Relaxed structures: Pm-3m Ni3Si(100) on I41/amd ThCl4(101)

8 cells of Ni3Si(100) on 2 of ThCl4(101), with [001] along [1-1-1]; the film is strained by +2.9% and −2.1% in the plane and −0.2% along its normal. The learned potential PET-MAD placed the film on the substrate, for up to three pairs of terminations. DFT then relaxed up to 6 Å on each side of the interface, with the rest of the substrate held and the rest of the film rigid, and the same atoms of each slab alone.

The interface (64 Cl, 96 Ni, 32 Si and 16 Th atoms), relaxed in r2SCAN+rVV10:
208
Lattice="7.0828 0 0 -3.1266 13.6019 0 0 0 48" pbc="T T F"
Cl 1.329 1.014 6.635
Cl 3.307 7.815 6.635
Cl 4.927 3.7 7.444
Cl -0.177 10.5 7.444
Cl 4.715 0.202 7.883
Cl 1.523 4.472 7.888
Cl -0.39 7.003 7.883
Cl 3.501 11.273 7.888
Th 2.759 2.068 8.474
Th 4.737 8.869 8.474
Th -0.746 4.753 9.64
Th 1.232 11.554 9.64
Cl 0.502 2.384 10.167
Cl 4.401 6.602 10.158
Cl 2.48 9.184 10.167
Cl -0.704 13.403 10.158
Cl 4.152 3.109 10.56
Cl -0.953 9.91 10.56
Cl 1.133 6.18 11.013
Cl 3.111 12.981 11.013
Cl 6.011 4.511 12.58
Cl 0.906 11.312 12.58
Cl 1.096 0.822 13.126
Cl 3.074 7.623 13.126
Cl 4.637 1.496 13.482
Cl 2.731 4.035 13.482
Cl -0.468 8.297 13.482
Cl -2.373 10.836 13.482
Th 0.83 5.939 13.911
Th 2.808 12.74 13.911
Th 2.393 1.796 15.316
Th 4.371 8.597 15.316
Cl 0.491 3.7 15.745
Cl -1.415 6.239 15.745
Cl 2.469 10.501 15.745
Cl 0.563 13.04 15.745
Cl 0.149 0.112 16.101
Cl 2.127 6.913 16.101
Cl 4.295 3.223 16.647
Cl -0.81 10.024 16.647
Cl 2.054 1.542 18.199
Cl 4.033 8.343 18.199
Cl -0.882 4.654 18.745
Cl 1.096 11.455 18.745
Cl 5.858 1.065 19.101
Cl 2.659 5.327 19.101
Cl 0.753 7.866 19.101
Cl -2.446 12.128 19.101
Th 3.956 2.969 19.53
Th -1.149 9.77 19.53
Th 0.415 5.628 20.935
Th 2.393 12.429 20.935
Cl 3.618 0.731 21.364
Cl 1.712 3.27 21.364
Cl -1.487 7.532 21.364
Cl 3.69 10.071 21.364
Cl 5.253 3.943 21.72
Cl 0.149 10.744 21.72
Cl 0.338 0.254 22.266
Cl 2.316 7.055 22.266
Cl -0.013 5.406 23.83
Cl 2.001 12.225 23.822
Cl 4.413 8.053 24.479
Cl -1.586 11.235 24.544
Cl 2.565 1.172 24.553
Cl 3.597 4.475 24.566
Cl 6.038 2.277 24.878
Cl 0.84 9.064 24.902
Th 2.075 6.626 25.055
Th -2.979 13.457 25.055
Th -1.497 9.225 26.784
Th 3.793 2.425 26.862
Cl 3.304 10.761 27.021
Cl 5.278 0.048 27.083
Cl 0.057 6.974 27.145
Cl 1.736 4.299 27.187
Cl 3.457 7.243 27.343
Cl 1.365 0.865 27.414
Cl 5.438 4.519 27.445
Cl -0.143 11.513 27.502
Ni 2.547 3.627 29.322
Ni -0.807 10.397 29.347
Ni 2.965 10.459 29.282
Ni 5.909 0.288 29.392
Ni 6.112 3.568 29.356
Ni 4.41 5.343 29.387
Ni -0.715 7.164 29.365
Ni 1.108 12.033 29.39
Ni 2.572 0.286 29.477
Ni 0.746 1.876 29.45
Ni 4.286 2.008 29.452
Ni 0.906 5.353 29.487
Ni 2.732 7.126 29.459
Ni 4.566 8.737 29.45
Ni 1.04 8.878 29.515
Ni -2.458 12.241 29.548
Si 0.796 3.632 31.029
Si 4.528 7.04 31.046
Si 4.261 0.232 31.066
Si 0.696 0.283 31.096
Ni 2.545 2.038 31.105
Ni 6.095 1.986 31.106
Si 4.365 3.703 31.059
Ni -0.883 5.374 31.064
Ni 2.709 5.37 31.097
Si 0.981 7.092 31.051
Ni -0.777 8.804 31.1
Ni 2.809 8.846 31.114
Si 1.085 10.484 31.1
Si 4.583 10.48 31.067
Ni -0.637 12.142 31.111
Ni 2.799 12.146 31.087
Ni 2.497 0.29 32.786
Ni 6.058 0.275 32.804
Ni 0.791 1.989 32.83
Ni 4.332 1.967 32.794
Ni 2.62 3.687 32.822
Ni 6.149 3.686 32.803
Ni 0.9 5.374 32.775
Ni 4.445 5.394 32.818
Ni -0.809 7.08 32.787
Ni 2.717 7.09 32.795
Ni 0.998 8.778 32.81
Ni 4.545 8.766 32.815
Ni -0.719 10.475 32.818
Ni 2.825 10.487 32.84
Ni -2.444 12.174 32.783
Ni 1.099 12.189 32.84
Si 0.741 0.281 34.53
Si 4.282 0.281 34.53
Ni 2.563 1.982 34.53
Ni 6.105 1.982 34.53
Si 0.844 3.682 34.53
Si 4.386 3.682 34.53
Ni -0.874 5.382 34.53
Ni 2.667 5.382 34.53
Si 0.948 7.082 34.53
Si 4.49 7.082 34.53
Ni -0.771 8.782 34.53
Ni 2.771 8.782 34.53
Si 1.052 10.483 34.53
Si 4.593 10.483 34.53
Ni -0.667 12.183 34.53
Ni 2.874 12.183 34.53
Ni 2.511 0.281 36.256
Ni 6.053 0.281 36.256
Ni 0.793 1.982 36.256
Ni 4.334 1.982 36.256
Ni 2.615 3.682 36.256
Ni 6.156 3.682 36.256
Ni 0.896 5.382 36.256
Ni 4.438 5.382 36.256
Ni -0.823 7.082 36.256
Ni 2.719 7.082 36.256
Ni 1 8.782 36.256
Ni 4.541 8.782 36.256
Ni -0.719 10.483 36.256
Ni 2.823 10.483 36.256
Ni -2.438 12.183 36.256
Ni 1.104 12.183 36.256
Si 0.743 0.282 37.957
Si 4.284 0.282 37.957
Ni 2.562 1.982 37.972
Ni 6.103 1.982 37.972
Si 0.847 3.682 37.957
Si 4.388 3.682 37.957
Ni -0.876 5.382 37.972
Ni 2.666 5.382 37.972
Si 0.95 7.083 37.957
Si 4.492 7.083 37.957
Ni -0.772 8.783 37.972
Ni 2.769 8.783 37.972
Si 1.054 10.483 37.957
Si 4.596 10.483 37.957
Ni -0.668 12.183 37.972
Ni 2.873 12.183 37.972
Ni 2.514 0.282 39.705
Ni 6.056 0.282 39.705
Ni 0.794 1.98 39.69
Ni 4.335 1.98 39.69
Ni 2.618 3.682 39.705
Ni 6.16 3.682 39.705
Ni 0.898 5.381 39.69
Ni 4.439 5.381 39.69
Ni -0.82 7.083 39.705
Ni 2.722 7.083 39.705
Ni 1.002 8.781 39.69
Ni 4.543 8.781 39.69
Ni -0.716 10.483 39.705
Ni 2.826 10.483 39.705
Ni -2.436 12.181 39.69
Ni 1.105 12.181 39.69
Si 0.745 0.28 41.308
Si 4.286 0.28 41.308
Si 0.849 3.68 41.308
Si 4.39 3.68 41.308
Si 0.952 7.081 41.308
Si 4.494 7.081 41.308
Si 1.056 10.481 41.308
Si 4.597 10.481 41.308
Ni 2.566 1.981 41.443
Ni 6.107 1.981 41.443
Ni -0.872 5.382 41.443
Ni 2.67 5.382 41.443
Ni -0.768 8.782 41.443
Ni 2.773 8.782 41.443
Ni -0.664 12.183 41.443
Ni 2.877 12.183 41.443

The strained slab of Pm-3m Ni3Si(100) alone (96 Ni and 32 Si atoms), relaxed in r2SCAN+rVV10:
128
Lattice="7.0828 0 0 -3.1266 13.6019 0 0 0 25.6" pbc="T T F"
Ni 2.523 0.202 6.797
Ni 6.062 0.202 6.796
Ni 0.803 1.9 6.822
Ni 4.345 1.905 6.82
Ni 2.623 3.603 6.795
Ni 6.17 3.603 6.796
Ni 0.907 5.306 6.821
Ni 4.448 5.299 6.821
Ni -0.815 7.003 6.796
Ni 2.733 7.003 6.796
Ni 1.01 8.7 6.821
Ni 4.552 8.707 6.82
Ni -0.706 10.403 6.795
Ni 2.831 10.403 6.795
Ni -2.428 12.103 6.82
Ni 1.114 12.104 6.822
Si 0.752 0.201 8.414
Si 4.293 0.203 8.414
Si 0.855 3.603 8.413
Si 4.397 3.602 8.415
Si 0.959 7.003 8.414
Si 4.501 7.003 8.413
Si 1.063 10.403 8.414
Si 4.604 10.404 8.414
Ni 2.574 1.903 8.455
Ni 6.114 1.902 8.455
Ni -0.864 5.302 8.455
Ni 2.677 5.303 8.455
Ni -0.761 8.704 8.455
Ni 2.782 8.703 8.455
Ni -0.657 12.102 8.455
Ni 2.885 12.103 8.455
Ni 2.519 0.202 10.156
Ni 6.066 0.202 10.157
Ni 0.803 1.904 10.159
Ni 4.344 1.899 10.16
Ni 2.627 3.602 10.157
Ni 6.165 3.602 10.157
Ni 0.906 5.301 10.16
Ni 4.448 5.304 10.159
Ni -0.812 7.003 10.156
Ni 2.729 7.003 10.157
Ni 1.01 8.701 10.159
Ni 4.552 8.704 10.16
Ni -0.706 10.403 10.158
Ni 2.831 10.403 10.157
Ni -2.428 12.101 10.16
Ni 1.114 12.106 10.159
Si 0.751 0.202 11.879
Si 4.293 0.202 11.879
Ni 2.574 1.902 11.879
Ni 6.115 1.902 11.879
Si 0.855 3.602 11.879
Si 4.397 3.602 11.879
Ni -0.864 5.302 11.879
Ni 2.678 5.302 11.879
Si 0.959 7.003 11.879
Si 4.5 7.003 11.879
Ni -0.76 8.703 11.879
Ni 2.781 8.703 11.879
Si 1.062 10.403 11.879
Si 4.604 10.403 11.879
Ni -0.656 12.103 11.879
Ni 2.885 12.103 11.879
Ni 2.522 0.202 13.604
Ni 6.064 0.202 13.604
Ni 0.803 1.902 13.604
Ni 4.345 1.902 13.604
Ni 2.626 3.602 13.604
Ni 6.167 3.602 13.604
Ni 0.907 5.302 13.604
Ni 4.448 5.302 13.604
Ni -0.812 7.003 13.604
Ni 2.729 7.003 13.604
Ni 1.011 8.703 13.604
Ni 4.552 8.703 13.604
Ni -0.708 10.403 13.604
Ni 2.833 10.403 13.604
Ni -2.427 12.103 13.604
Ni 1.114 12.103 13.604
Si 0.754 0.202 15.306
Si 4.295 0.202 15.306
Ni 2.573 1.902 15.321
Ni 6.114 1.902 15.321
Si 0.857 3.603 15.306
Si 4.399 3.603 15.306
Ni -0.865 5.303 15.321
Ni 2.676 5.303 15.321
Si 0.961 7.003 15.306
Si 4.502 7.003 15.306
Ni -0.761 8.703 15.321
Ni 2.78 8.703 15.321
Si 1.065 10.403 15.306
Si 4.606 10.403 15.306
Ni -0.658 12.103 15.321
Ni 2.884 12.103 15.321
Ni 0.805 1.9 17.039
Ni 4.346 1.9 17.039
Ni 0.909 5.301 17.039
Ni 4.45 5.301 17.039
Ni 1.012 8.701 17.039
Ni 4.554 8.701 17.039
Ni -2.425 12.102 17.039
Ni 1.116 12.102 17.039
Ni 2.525 0.202 17.053
Ni 6.067 0.202 17.053
Ni 2.629 3.603 17.053
Ni 6.17 3.603 17.053
Ni -0.809 7.003 17.053
Ni 2.733 7.003 17.053
Ni -0.705 10.403 17.053
Ni 2.836 10.403 17.053
Si 0.756 0.2 18.656
Si 4.297 0.2 18.656
Si 0.859 3.601 18.656
Si 4.401 3.601 18.656
Si 0.963 7.001 18.656
Si 4.504 7.001 18.656
Si 1.067 10.402 18.656
Si 4.608 10.402 18.656
Ni 2.577 1.902 18.791
Ni 6.118 1.902 18.791
Ni -0.861 5.302 18.791
Ni 2.68 5.302 18.791
Ni -0.757 8.703 18.791
Ni 2.784 8.703 18.791
Ni -0.654 12.103 18.791
Ni 2.888 12.103 18.791

The interface (64 Cl, 96 Ni, 32 Si and 16 Th atoms), relaxed in r2SCAN+rVV10:
208
Lattice="7.0828 0 0 -3.1266 13.6019 0 0 0 50.4" pbc="T T F"
Cl 1.329 1.014 7.688
Cl 3.307 7.815 7.688
Cl 4.927 3.7 8.497
Cl -0.177 10.5 8.497
Cl 4.715 0.202 8.936
Cl 1.523 4.472 8.941
Cl -0.39 7.003 8.936
Cl 3.501 11.273 8.941
Th 2.759 2.068 9.527
Th 4.737 8.869 9.527
Th -0.746 4.753 10.694
Th 1.232 11.554 10.694
Cl 0.502 2.384 11.221
Cl 4.401 6.602 11.212
Cl 2.48 9.184 11.221
Cl -0.704 13.403 11.212
Cl 4.152 3.109 11.614
Cl -0.953 9.91 11.614
Cl 1.133 6.18 12.066
Cl 3.111 12.981 12.066
Cl 6.011 4.511 13.633
Cl 0.906 11.312 13.633
Cl 1.096 0.822 14.179
Cl 3.074 7.623 14.179
Cl 4.637 1.496 14.535
Cl 2.731 4.035 14.535
Cl -0.468 8.297 14.535
Cl -2.373 10.836 14.535
Th 0.83 5.939 14.964
Th 2.808 12.74 14.964
Th 2.393 1.796 16.369
Th 4.371 8.597 16.369
Cl 0.491 3.7 16.799
Cl -1.415 6.239 16.799
Cl 2.469 10.501 16.799
Cl 0.563 13.04 16.799
Cl 0.149 0.112 17.154
Cl 2.127 6.913 17.154
Cl 4.295 3.223 17.7
Cl -0.81 10.024 17.7
Cl 2.054 1.542 19.252
Cl 4.033 8.343 19.252
Cl -0.882 4.654 19.798
Cl 1.096 11.455 19.798
Cl 5.858 1.065 20.154
Cl 2.659 5.327 20.154
Cl 0.753 7.866 20.154
Cl -2.446 12.128 20.154
Th 3.956 2.969 20.583
Th -1.149 9.77 20.583
Th 0.415 5.628 21.988
Th 2.393 12.429 21.988
Cl 3.618 0.731 22.417
Cl 1.712 3.27 22.417
Cl -1.487 7.532 22.417
Cl 3.69 10.071 22.417
Cl 5.253 3.943 22.773
Cl 0.149 10.744 22.773
Cl 0.338 0.254 23.319
Cl 2.316 7.055 23.319
Cl 0.112 5.332 24.901
Cl 2.04 12.106 24.915
Cl 2.136 1.654 25.508
Cl 0.135 8.715 25.455
Cl 3.632 4.759 25.606
Cl 5.603 2.206 25.731
Cl 3.716 8.981 25.677
Cl -1.266 11.711 25.683
Th 2.061 6.83 26.141
Th 3.925 13.596 26.152
Th -1.282 9.551 27.726
Th 3.348 2.698 27.783
Cl 1.36 4.576 28.083
Cl 4.729 0.415 28.27
Cl 4.212 7.338 28.295
Cl 0.891 10.978 28.28
Cl 4.009 11.49 28.307
Cl 1.028 1.056 28.448
Cl 5.236 4.37 28.432
Cl 0.746 7.642 28.41
Ni 4.464 0.872 30.582
Ni 4.537 4.247 30.605
Ni 1.028 4.341 30.601
Ni 4.508 7.644 30.583
Ni 1.049 11.022 30.584
Ni -2.482 11.079 30.605
Ni 0.712 0.722 30.668
Ni 1.042 7.568 30.656
Si 2.74 2.589 30.859
Si -0.785 9.349 30.875
Si 2.8 9.336 30.938
Si 6.204 2.509 30.973
Si 2.765 5.924 30.967
Si -0.763 5.959 30.984
Si -0.634 12.714 30.954
Si 2.927 12.746 31.005
Ni 2.603 0.858 32.395
Ni 0.923 2.554 32.365
Ni 4.533 5.944 32.444
Ni 1.035 9.331 32.414
Ni 4.581 9.341 32.43
Ni 1.148 12.733 32.428
Ni 6.129 0.836 32.54
Ni 4.432 2.54 32.464
Ni -0.818 4.233 32.458
Ni 2.727 4.239 32.491
Ni 0.985 5.937 32.502
Ni 2.791 7.639 32.482
Ni -0.763 7.663 32.461
Ni -0.675 11.016 32.472
Ni 2.863 11.029 32.47
Ni -2.373 12.725 32.506
Ni 4.331 0.825 34.172
Ni 0.852 0.87 34.163
Si 2.644 2.533 34.241
Si 6.198 2.544 34.25
Ni 0.924 4.213 34.174
Ni 4.482 4.242 34.178
Si -0.796 5.939 34.248
Ni 4.566 7.644 34.173
Ni 1.019 7.653 34.176
Si 2.828 9.338 34.245
Ni -2.426 11.018 34.181
Ni 1.113 11.035 34.168
Si -0.595 12.744 34.24
Si 2.752 5.938 34.259
Si -0.701 9.336 34.253
Si 2.939 12.729 34.264
Ni 2.587 0.837 35.916
Ni 6.129 0.837 35.916
Ni 0.869 2.537 35.916
Ni 4.41 2.537 35.916
Ni -0.85 4.237 35.916
Ni 2.691 4.237 35.916
Ni 0.972 5.937 35.916
Ni 4.514 5.937 35.916
Ni -0.747 7.638 35.916
Ni 2.795 7.638 35.916
Ni 1.076 9.338 35.916
Ni 4.618 9.338 35.916
Ni -0.643 11.038 35.916
Ni 2.899 11.038 35.916
Ni -2.362 12.738 35.916
Ni 1.18 12.738 35.916
Ni 0.817 0.837 37.642
Ni 4.358 0.837 37.642
Si 2.639 2.537 37.642
Si 6.181 2.537 37.642
Ni 0.921 4.237 37.642
Ni 4.462 4.237 37.642
Si -0.798 5.937 37.642
Si 2.743 5.937 37.642
Ni 1.024 7.638 37.642
Ni 4.566 7.638 37.642
Si -0.695 9.338 37.642
Si 2.847 9.338 37.642
Ni -2.413 11.038 37.642
Ni 1.128 11.038 37.642
Si -0.591 12.738 37.642
Si 2.95 12.738 37.642
Ni 2.587 0.837 39.352
Ni 6.128 0.837 39.352
Ni 0.867 2.538 39.353
Ni 4.408 2.538 39.353
Ni -0.851 4.238 39.352
Ni 2.69 4.238 39.352
Ni 0.971 5.938 39.353
Ni 4.512 5.938 39.353
Ni -0.747 7.638 39.352
Ni 2.794 7.638 39.352
Ni 1.074 9.338 39.353
Ni 4.616 9.338 39.353
Ni -0.644 11.038 39.352
Ni 2.898 11.038 39.352
Ni -2.363 12.739 39.353
Ni 1.178 12.739 39.353
Ni 0.816 0.838 41.059
Ni 4.357 0.838 41.059
Si 2.64 2.538 41.101
Si 6.181 2.538 41.101
Ni 0.92 4.238 41.059
Ni 4.461 4.238 41.059
Si -0.798 5.938 41.101
Si 2.744 5.938 41.101
Ni 1.024 7.638 41.059
Ni 4.565 7.638 41.059
Si -0.694 9.339 41.101
Si 2.847 9.339 41.101
Ni -2.414 11.039 41.059
Ni 1.127 11.039 41.059
Si -0.59 12.739 41.101
Si 2.951 12.739 41.101
Ni 2.586 0.836 42.679
Ni 6.128 0.836 42.679
Ni 0.869 2.539 42.71
Ni 4.41 2.539 42.71
Ni -0.851 4.237 42.679
Ni 2.69 4.237 42.679
Ni 0.972 5.939 42.71
Ni 4.514 5.939 42.71
Ni -0.748 7.637 42.679
Ni 2.794 7.637 42.679
Ni 1.076 9.34 42.71
Ni 4.617 9.34 42.71
Ni -0.644 11.038 42.679
Ni 2.897 11.038 42.679
Ni -2.362 12.74 42.71
Ni 1.18 12.74 42.71

The strained slab of Pm-3m Ni3Si(100) alone (96 Ni and 32 Si atoms), relaxed in r2SCAN+rVV10:
128
Lattice="7.0828 0 0 -3.1266 13.6019 0 0 0 25.6" pbc="T T F"
Ni 0.814 0.833 6.761
Ni 4.355 0.833 6.761
Ni 0.917 4.234 6.761
Ni 4.459 4.234 6.761
Ni 1.021 7.634 6.761
Ni 4.562 7.634 6.761
Ni -2.417 11.035 6.761
Ni 1.125 11.035 6.761
Si 2.636 2.534 6.951
Si 6.178 2.534 6.951
Si -0.801 5.934 6.951
Si 2.74 5.934 6.951
Si -0.697 9.335 6.951
Si 2.844 9.335 6.951
Si -0.594 12.735 6.951
Si 2.948 12.735 6.951
Ni 2.584 0.833 8.546
Ni 6.126 0.833 8.546
Ni 0.866 2.534 8.526
Ni 4.407 2.534 8.526
Ni -0.853 4.234 8.546
Ni 2.688 4.234 8.546
Ni 0.969 5.934 8.526
Ni 4.511 5.934 8.526
Ni -0.75 7.634 8.546
Ni 2.792 7.634 8.546
Ni 1.073 9.335 8.526
Ni 4.614 9.335 8.526
Ni -0.646 11.035 8.546
Ni 2.896 11.035 8.546
Ni -2.365 12.735 8.526
Ni 1.177 12.735 8.526
Ni 0.814 0.833 10.256
Ni 4.355 0.833 10.256
Si 2.637 2.534 10.319
Si 6.178 2.534 10.319
Ni 0.917 4.234 10.256
Ni 4.459 4.234 10.256
Si -0.801 5.934 10.319
Si 2.74 5.934 10.319
Ni 1.021 7.634 10.256
Ni 4.563 7.634 10.256
Si -0.697 9.335 10.319
Si 2.844 9.335 10.319
Ni -2.417 11.035 10.256
Ni 1.125 11.035 10.256
Si -0.594 12.735 10.319
Si 2.948 12.735 10.319
Ni 2.584 0.833 11.996
Ni 6.126 0.833 11.996
Ni 0.866 2.534 11.996
Ni 4.407 2.534 11.996
Ni -0.853 4.234 11.996
Ni 2.688 4.234 11.996
Ni 0.969 5.934 11.996
Ni 4.511 5.934 11.996
Ni -0.75 7.634 11.996
Ni 2.792 7.634 11.996
Ni 1.073 9.335 11.996
Ni 4.614 9.335 11.996
Ni -0.646 11.035 11.996
Ni 2.896 11.035 11.996
Ni -2.365 12.735 11.996
Ni 1.177 12.735 11.996
Ni 0.814 0.833 13.723
Ni 4.355 0.833 13.723
Si 2.636 2.534 13.723
Si 6.178 2.534 13.723
Ni 0.917 4.234 13.723
Ni 4.459 4.234 13.723
Si -0.801 5.934 13.723
Si 2.74 5.934 13.723
Ni 1.021 7.634 13.723
Ni 4.563 7.634 13.723
Si -0.698 9.335 13.723
Si 2.844 9.335 13.723
Ni -2.416 11.035 13.723
Ni 1.125 11.035 13.723
Si -0.594 12.735 13.723
Si 2.947 12.735 13.723
Ni 2.584 0.834 15.432
Ni 6.125 0.834 15.432
Ni 0.864 2.534 15.434
Ni 4.405 2.534 15.434
Ni -0.854 4.234 15.432
Ni 2.687 4.234 15.432
Ni 0.968 5.935 15.434
Ni 4.509 5.935 15.434
Ni -0.75 7.635 15.432
Ni 2.791 7.635 15.432
Ni 1.071 9.335 15.434
Ni 4.613 9.335 15.434
Ni -0.647 11.035 15.432
Ni 2.895 11.035 15.432
Ni -2.366 12.736 15.434
Ni 1.175 12.736 15.434
Ni 0.813 0.834 17.139
Ni 4.355 0.834 17.139
Ni 0.917 4.235 17.139
Ni 4.458 4.235 17.139
Ni 1.021 7.635 17.139
Ni 4.562 7.635 17.139
Ni -2.417 11.036 17.139
Ni 1.124 11.036 17.139
Si 2.637 2.534 17.181
Si 6.178 2.534 17.181
Si -0.801 5.935 17.181
Si 2.741 5.935 17.181
Si -0.697 9.335 17.181
Si 2.844 9.335 17.181
Si -0.593 12.736 17.181
Si 2.948 12.736 17.181
Ni 2.583 0.833 18.76
Ni 6.125 0.833 18.76
Ni 0.866 2.535 18.79
Ni 4.407 2.535 18.79
Ni -0.854 4.234 18.76
Ni 2.687 4.234 18.76
Ni 0.969 5.936 18.79
Ni 4.511 5.936 18.79
Ni -0.751 7.634 18.76
Ni 2.791 7.634 18.76
Ni 1.073 9.336 18.79
Ni 4.614 9.336 18.79
Ni -0.647 11.034 18.76
Ni 2.894 11.034 18.76
Ni -2.365 12.737 18.79
Ni 1.177 12.737 18.79
